Relaxed structures from a DFT study of atomic Br adsorbed on Mo/Si-terminated tetragonal MoSi2(110)

They can include metastable forms and reference structures, such as a clean host or a free molecule. Learned potentials proposed many of the starting structures, and made any amorphous part.

A slab (BrMo28Si56), relaxed in rev-vdW-DF2 with the first 42 atoms held:
85
Lattice="12.0174 0 0 -6.0044 10.4182 0 0 0 22.5" pbc="T T F"
Si 10.746 0.245 6
Mo 8.155 0.744 6
Si 5.564 1.243 6
Si 3.021 1.733 6
Mo 0.43 2.232 6
Si 9.857 2.732 6
Si 7.314 3.222 6
Mo 4.723 3.721 6
Si 2.132 4.22 6
Si -0.411 4.71 6
Mo -3.002 5.209 6
Si 6.424 5.708 6
Si 3.881 6.198 6
Mo 1.29 6.697 6
Si -1.301 7.197 6
Si -3.844 7.686 6
Mo 5.583 8.186 6
Si 2.992 8.685 6
Si 0.449 9.175 6
Mo -2.142 9.674 6
Si -4.733 10.173 6
Mo 0 0 8.274
Si 9.426 0.499 8.274
Si 6.884 0.989 8.274
Mo 4.293 1.488 8.274
Si 1.702 1.988 8.274
Si -0.841 2.477 8.274
Mo 8.585 2.977 8.274
Si 5.994 3.476 8.274
Si 3.451 3.966 8.274
Mo 0.86 4.465 8.274
Si -1.731 4.964 8.274
Si 7.744 5.454 8.274
Mo 5.153 5.953 8.274
Si 2.562 6.452 8.274
Si 0.019 6.942 8.274
Mo -2.572 7.441 8.274
Si 6.854 7.941 8.274
Si 4.312 8.431 8.274
Mo 1.721 8.93 8.274
Si -0.871 9.429 8.274
Si -3.413 9.919 8.274
Mo 8.151 0.728 10.529
Mo 0.429 2.231 10.517
Mo 4.722 3.721 10.515
Mo -3.002 5.211 10.517
Mo 1.294 6.713 10.529
Mo 5.583 8.186 10.521
Mo -2.143 9.673 10.521
Si 10.748 0.246 10.563
Si 5.562 1.244 10.562
Si 3.02 1.733 10.569
Si 9.857 2.733 10.564
Si 7.313 3.224 10.564
Si 2.131 4.218 10.564
Si -0.412 4.708 10.564
Si 6.425 5.708 10.569
Si 3.882 6.197 10.562
Si -1.304 7.196 10.563
Si -3.846 7.686 10.573
Si 2.991 8.685 10.587
Si 0.449 9.175 10.587
Si -4.732 10.174 10.573
Mo 12.012 0.006 12.719
Mo 4.299 1.487 12.716
Mo 8.581 2.971 12.711
Mo 0.863 4.47 12.711
Mo 5.145 5.954 12.716
Mo -2.568 7.435 12.719
Si 9.424 0.539 12.806
Si 6.898 1.031 12.81
Si 1.68 1.985 12.824
Si -0.818 2.479 12.829
Si 5.973 3.482 12.827
Si 3.471 3.959 12.827
Si -1.755 4.962 12.829
Si 7.764 5.455 12.825
Si 2.546 6.41 12.811
Si 0.02 6.902 12.808
Si 6.827 7.946 12.846
Si 4.355 8.428 12.816
Mo 1.72 8.929 12.842
Si -0.915 9.431 12.816
Si -3.387 9.914 12.846
Br 1.72 8.937 15.389
